Relaxed structures: In0.375Ga0.625N/In0.0625Al0.8125Ga0.125N on Mg0.125Zn0.875O(0001)

Each layer is strained to the substrate's lattice, and an alloy is one quasirandom cell.

Bulk In0.0625Al0.8125Ga0.125N, strained in its (0001) plane (13 Al, 2 Ga, 1 In and 16 N atoms), relaxed in r2SCAN+rVV10:
32
Lattice="6.458 0 0 -3.229 5.5928 0 0 0 9.9307" pbc="T T T"
N 4.846 0.913 0.636
N 0.014 3.736 0.627
N 1.612 0.929 0.664
N 3.216 3.738 0.69
Al -0.021 1.878 1.166
Al 3.252 1.87 1.176
Al -1.607 4.637 1.179
Al 1.608 4.662 1.221
N -0.131 1.944 3.053
N 3.361 1.937 3.068
N -1.608 4.51 3.065
N 1.61 4.66 3.141
In 1.611 0.934 3.668
Al 4.849 0.948 3.674
Al -0.014 3.719 3.686
Al 3.245 3.724 3.671
N 4.886 0.919 5.593
N -0.005 3.722 5.615
N 3.235 3.769 5.598
N 1.576 0.913 5.804
Al -0.015 1.874 6.227
Ga 3.249 1.873 6.215
Al -1.611 4.645 6.217
Al 1.612 4.663 6.152
N -0.015 1.87 8.135
N -1.58 4.666 8.116
N 1.575 4.683 8.062
N 3.237 1.829 8.17
Al 1.607 0.927 8.664
Al 4.847 0.919 8.673
Al 0.007 3.732 8.662
Ga 3.216 3.741 8.671

A superlattice of the two layers (20 Al, 18 Ga, 10 In and 48 N atoms), relaxed in r2SCAN:
96
Lattice="6.458 0 0 -3.229 5.5928 0 0 0 31.3389" pbc="T T T"
N 4.746 0.889 0.647
N 3.241 3.721 0.707
N 0.006 3.844 0.676
N 1.725 0.891 0.872
Ga 1.633 4.679 1.347
In -0.024 1.871 1.427
Ga 3.259 1.869 1.434
Ga -1.613 4.658 1.4
N 1.733 4.725 3.336
N 3.255 1.86 3.432
N -1.688 4.709 3.354
N 0.021 1.76 3.534
Ga 3.258 3.735 4.037
Ga 1.636 0.911 4.094
Ga 4.863 0.927 4.096
In 0.023 3.761 4.107
N 3.336 3.685 6.01
N 1.624 0.912 6.107
N 4.861 1.013 6.059
N -0.069 3.68 6.212
Ga 3.249 1.87 6.687
Ga 0.004 1.859 6.77
Ga -1.61 4.641 6.779
In 1.659 4.652 6.85
N 3.23 1.885 8.619
N -1.542 4.598 8.748
N -0.004 1.965 8.762
N 1.539 4.599 8.964
In 1.636 0.932 9.543
Ga -0.027 3.727 9.533
In 4.817 0.968 9.604
In 3.262 3.692 9.659
N -0.03 3.833 11.577
N 1.714 0.888 11.706
N 4.724 0.901 11.745
N 3.223 3.709 11.818
Ga 1.586 4.666 12.328
In -0.001 1.877 12.395
Ga -1.617 4.673 12.361
Ga 3.212 1.85 12.451
N -1.713 4.724 14.33
N 1.693 4.717 14.298
N 3.213 1.859 14.437
N -0.006 1.758 14.519
Ga 3.213 3.748 15.016
Ga 1.609 0.915 15.104
Ga 4.827 0.907 15.068
In -0.003 3.766 15.084
N 4.828 0.908 17.048
N 3.213 3.736 17.019
N 1.612 0.918 17.103
N 0.002 3.737 17.205
Al -0.034 1.86 17.629
Al 3.245 1.877 17.605
Al -1.635 4.632 17.651
Al 1.619 4.661 17.676
N -0.141 1.926 19.502
N 3.355 1.944 19.494
N -1.636 4.511 19.52
N 1.617 4.66 19.585
In 1.61 0.936 20.137
Al 4.839 0.945 20.14
Al -0.025 3.714 20.127
Al 3.234 3.721 20.155
N 4.873 0.916 22.047
N -0.012 3.721 22.054
N 3.225 3.765 22.062
N 1.568 0.911 22.256
Al 1.6 4.661 22.629
Al -0.023 1.874 22.694
Ga 3.24 1.868 22.697
Al -1.616 4.643 22.688
N 1.567 4.684 24.527
N 3.232 1.826 24.638
N -0.019 1.871 24.591
N -1.582 4.668 24.576
Al 0.001 3.731 25.149
Al 1.6 0.928 25.152
Al 4.845 0.921 25.159
Ga 3.213 3.743 25.151
N 4.848 0.917 27.043
N 0.012 3.736 27.036
N 1.607 0.932 27.068
N 3.216 3.741 27.083
Al -0.022 1.88 27.611
Al 3.249 1.876 27.591
Al -1.612 4.639 27.606
Al 1.612 4.662 27.641
N -0.125 1.946 29.499
N 3.363 1.949 29.46
N -1.613 4.514 29.477
N 1.623 4.661 29.544
In 1.636 0.935 30.109
Al 4.829 0.944 30.095
Al -0.008 3.745 30.113
Al 3.248 3.72 30.112

A superlattice of the two layers (19 Al, 19 Ga, 10 In and 48 N atoms), relaxed in r2SCAN:
96
Lattice="6.458 0 0 -3.229 5.5928 0 0 0 31.3389" pbc="T T T"
N 0 1.759 0.673
N -1.7 4.708 0.671
N 1.722 4.719 0.655
N 3.236 1.861 0.791
Ga 1.595 0.917 1.376
Ga 4.87 0.932 1.374
In 0.009 3.729 1.379
Ga 3.247 3.743 1.366
N 4.87 1.028 3.335
N 3.33 3.696 3.321
N 1.606 0.926 3.389
N -0.074 3.682 3.484
Ga 3.246 1.874 3.963
Ga -0.001 1.872 4.072
Ga -1.611 4.651 4.06
In 1.646 4.668 4.127
N 3.24 1.883 5.895
N -1.536 4.603 6.025
N -0.003 1.974 6.053
N 1.544 4.606 6.237
In 1.641 0.937 6.813
Ga -0.02 3.738 6.813
In 4.821 0.97 6.889
In 3.266 3.695 6.926
N -0.019 3.841 8.852
N 1.722 0.891 8.965
N 4.735 0.901 9.026
N 3.23 3.714 9.089
Ga -1.607 4.681 9.625
Ga 1.595 4.669 9.613
In 0.013 1.882 9.657
Ga 3.216 1.851 9.713
N -1.7 4.732 11.589
N 1.698 4.716 11.592
N 3.214 1.855 11.69
N 0.014 1.757 11.772
Ga 4.837 0.928 12.314
Ga 3.238 3.739 12.261
Ga 1.618 0.915 12.377
In -0.009 3.756 12.358
N 3.321 3.68 14.233
N 4.835 1.018 14.27
N 1.617 0.919 14.393
N -0.078 3.686 14.457
Ga -0.036 1.857 14.996
Ga 3.258 1.882 14.963
Ga -1.634 4.626 15.019
In 1.654 4.667 15.07
N -0.146 1.923 16.964
N 3.357 1.943 16.95
N -1.639 4.504 16.98
N 1.606 4.654 17.214
In 1.609 0.933 17.593
Al 4.836 0.955 17.642
Al -0.042 3.701 17.633
Al 3.241 3.711 17.654
N 4.872 0.927 19.543
N -0.026 3.711 19.553
N 3.236 3.755 19.556
N 1.566 0.907 19.724
Al 1.601 4.658 20.098
Al -0.023 1.868 20.189
Ga 3.234 1.864 20.191
Al -1.619 4.642 20.183
N 1.569 4.679 22.003
N 3.229 1.822 22.128
N -0.016 1.865 22.084
N -1.584 4.667 22.068
Al 1.602 0.923 22.648
Al 4.844 0.914 22.642
Al 0.004 3.73 22.631
Ga 3.21 3.74 22.644
N 4.849 0.91 24.526
N 0.014 3.734 24.517
N 1.611 0.927 24.561
N 3.217 3.738 24.58
Al -0.022 1.878 25.086
Al 3.255 1.869 25.086
Al -1.605 4.632 25.096
Al 1.608 4.659 25.136
N -0.127 1.946 26.962
N 3.37 1.938 26.959
N -1.6 4.508 26.969
N 1.614 4.659 27.043
In 1.623 0.936 27.581
Al 4.85 0.949 27.596
Al -0.008 3.719 27.622
Al 3.251 3.719 27.591
N 4.883 0.919 29.501
N 3.242 3.761 29.499
N 0.006 3.726 29.552
N 1.596 0.917 29.691
Al -0.003 1.85 30.141
Al -1.624 4.658 30.138
Al 1.642 4.672 30.094
Ga 3.252 1.872 30.168
